Relaxed structures from a DFT study of N on O's site in a stack of amorphous Al2O3 between Pt(111) electrodes

They can include metastable forms and reference structures, such as a clean host or a free molecule. Learned potentials proposed many of the starting structures, and made any amorphous part.

A periodic cell (Al58NO86Pt75), relaxed in r2SCAN:
220
Lattice="10.0476 0 0 0.3865 10.0402 0 0.6893 0.0438 27.5804" pbc="T T T"
Pt 5.825 3.076 0.029
Pt 8.697 3.846 0.009
Pt 2.031 7.186 0.048
Pt 10.19 9.207 0.022
Pt 7.872 1.133 0.087
Pt 0.506 1.798 0.103
Pt 3.115 2.495 0.098
Pt 1.29 4.493 0.053
Pt 6.632 5.797 0.054
Pt 4.685 7.844 0.157
Pt 8.175 5.373 2.232
Pt 8.9 8.062 2.247
Pt 6.546 0.017 2.257
Pt 7.401 2.702 2.299
Pt 5.437 4.679 2.274
Pt 6.208 7.373 2.308
Pt 9.324 0.672 2.365
Pt 1.991 1.344 2.425
Pt 4.688 2.026 2.361
Pt 10.113 3.361 2.356
Pt 2.752 4.014 2.408
Pt 0.807 6.043 2.358
Pt 3.491 6.679 2.385
Pt 1.576 8.715 2.379
Pt 4.251 9.397 2.4
Pt 6.974 4.212 4.529
Pt 7.729 6.899 4.49
Pt 8.492 9.589 4.523
Pt 6.205 1.547 4.609
Pt 8.942 2.227 4.576
Pt 4.273 3.569 4.628
Pt 9.665 4.912 4.571
Pt 2.307 5.62 4.623
Pt 5.023 6.261 4.568
Pt 10.403 7.612 4.589
Pt 5.803 8.941 4.59
Pt 0.796 0.245 4.652
Pt 3.486 0.914 4.698
Pt 1.576 2.928 4.716
Pt 3.071 8.29 4.678
Pt 6.552 5.794 6.732
Pt 7.751 1.113 6.802
Pt 8.522 3.755 6.78
Pt 3.845 5.149 6.824
Pt 9.249 6.486 6.783
Pt 7.34 8.512 6.777
Pt 10.059 9.189 6.832
Pt 5.789 3.097 6.862
Pt 1.163 4.512 6.906
Pt 1.88 7.177 6.928
Pt 4.648 7.842 6.86
Pt 5.024 0.475 6.952
Pt 0.459 1.821 6.95
Pt 2.679 9.822 7.018
Pt 3.136 2.433 7.057
Pt 8.104 5.332 8.996
Pt 6.221 7.313 9.039
Pt 8.891 8.107 9.024
Pt 9.229 0.749 9.118
Pt 7.338 2.685 9.137
Pt 5.416 4.662 9.061
Pt 3.497 6.715 9.123
Pt 9.988 3.401 9.203
Pt 2.705 4.08 9.191
Pt 0.75 6.108 9.191
Pt 4.268 9.399 9.179
Pt 6.985 10.053 9.214
Pt 1.54 8.844 9.314
Pt 1.924 1.472 9.413
Pt 4.706 2.033 9.504
O 6.527 7.247 11.065
Al 9.255 4.65 11.34
Al 3.556 5.544 11.304
O 10.272 6.118 11.33
N 4.963 2.139 11.445
O 1.139 8.881 11.381
Al 6.449 8.975 11.365
O 1.988 1.366 11.505
O 7.554 4.592 11.931
O 5.118 4.988 11.987
O 4.845 9.41 11.986
Al 6.475 3.11 12.121
Al 1.278 7.275 12.097
O 2.731 4.238 12.198
O 3.019 7.036 12.178
Al 3.651 1.016 12.285
O 10.054 3.532 12.412
Al 6.536 6.115 12.418
Al 0.931 0.24 12.526
O 7.798 1.968 12.524
O 7.646 9.079 12.627
Al 1.614 3.244 13.15
Al 4.051 8.219 13.14
Al 4.214 3.946 13.234
O 9.811 9.802 13.392
O 2.934 9.87 13.407
Al 7.368 0.569 13.542
O 5.464 7.136 13.485
Al 9.099 2.586 13.634
O 8.028 6.518 13.56
Al 8.907 8.105 13.556
O 3.299 2.26 13.771
O 5.738 3.228 13.801
O 0.676 7.444 13.775
O 0.787 1.718 13.862
O 5.861 0.602 14.379
O 3.919 5.141 14.475
O 8.832 3.907 14.761
O 1.488 4.103 14.755
O 8.325 1.444 14.933
O 3.502 7.813 14.871
Al 2.263 0.954 14.956
Al 8.015 5.438 14.966
Al 5.279 2.059 15.137
Al 4.966 6.583 15.149
Al 1.774 7.973 15.109
O 8.633 8.701 15.241
Al 9.433 0.05 15.25
O 1.472 9.652 15.467
O 6.401 5.422 15.675
Al 2.895 4.597 15.81
O 3.929 0.832 15.967
Al 10.202 4.212 15.998
O 9.283 5.822 16.144
O 5.924 7.992 16.061
O 4.086 3.327 16.421
O 6.401 2.739 16.496
Al 7.49 8.654 16.557
O 1.81 1.722 16.663
O 4.072 5.887 16.73
O 1.455 7.308 16.744
Al 5.001 9.385 16.659
Al 7.987 1.986 16.835
Al 5.551 4.404 16.878
O 9.131 0.487 16.978
O 1.602 4.574 17.087
O 9.503 2.985 17.201
Al 9.89 6.846 17.397
Al 3.348 2.042 17.482
O 6.6 9.94 17.46
Al 10.431 1.464 17.596
Al 3.021 6.996 17.595
O 3.8 8.597 17.719
O 8.582 8.022 17.811
O 5.828 4.858 18.614
O 4.164 0.819 18.652
O 7.644 1.899 18.695
Al 1.624 4.559 18.847
O 10.059 5.871 18.805
Al 6.127 0.954 19.024
O 2.887 3.014 18.965
O 2.638 6.058 19.035
O 10.452 1.204 19.333
Al 3.923 9.218 19.436
Al 8.133 8.43 19.49
Al 9.101 2.521 19.803
Al 5.807 6.281 19.814
O 7.491 6.817 19.859
O 4.599 7.534 19.947
O 2.21 8.666 19.914
Al 6.338 3.774 19.966
O 10.582 3.757 20.08
O 8.066 4.011 20.095
Al 8.92 5.568 20.093
O 5.441 2.305 20.163
O 7.024 9.704 20.197
Al 3.633 2.017 20.339
O 9.419 9.103 20.422
Al 2.82 6.979 20.549
Al 0.938 9.837 20.472
O 3.611 0.227 20.961
O 5.774 5.057 21.145
O 8.66 1.619 21.282
O 2.289 5.511 21.49
Al 7.759 0.087 21.635
O 9.542 6.134 21.557
O 2.685 2.76 21.7
Al 1.298 4.01 21.679
O 1.138 0.047 22.159
O 3.193 7.635 22.201
Al 3.174 9.381 22.275
O 10.04 3.43 22.778
Al 8.91 7.038 22.84
O 8.658 8.854 22.822
Al 8.529 2.389 22.898
Al 6.166 5.203 22.875
O 7.068 1.149 23.107
Al 2.915 6.036 23.111
O 7.133 6.713 23.182
O 7.433 3.947 23.334
Al 3.1 2.856 23.443
O 4.744 2.692 23.623
O 2.179 4.413 23.716
O 4.624 5.6 23.726
Al 1.096 0.511 23.965
O 9.39 1.195 24.037
O 3.324 9.851 23.967
O 9.844 6.65 24.234
Al 5.984 1.811 24.381
O 1.792 2.093 24.424
Al 10.791 3.556 24.388
Al 9.075 9.623 24.382
O 2.582 6.833 24.708
Al 6.909 7.401 24.831
O 10.781 9.128 24.82
Al 7.79 4.242 25.083
O 5.194 7.864 25.078
Al 0.97 7.388 25.251
Al 4.401 9.494 25.327
O 5.389 0.522 25.412
Al 4.191 6.36 25.362
O 7.966 8.689 25.39
O 9.468 3.899 25.45
O 6.809 2.876 25.573
O 7.134 5.803 25.561
Pt 4.563 5.212 27.498
Pt 10.148 6.588 27.526
Pt 8.171 8.564 27.524
Pt 5.778 0.502 27.566
Pt 3.459 9.901 27.561
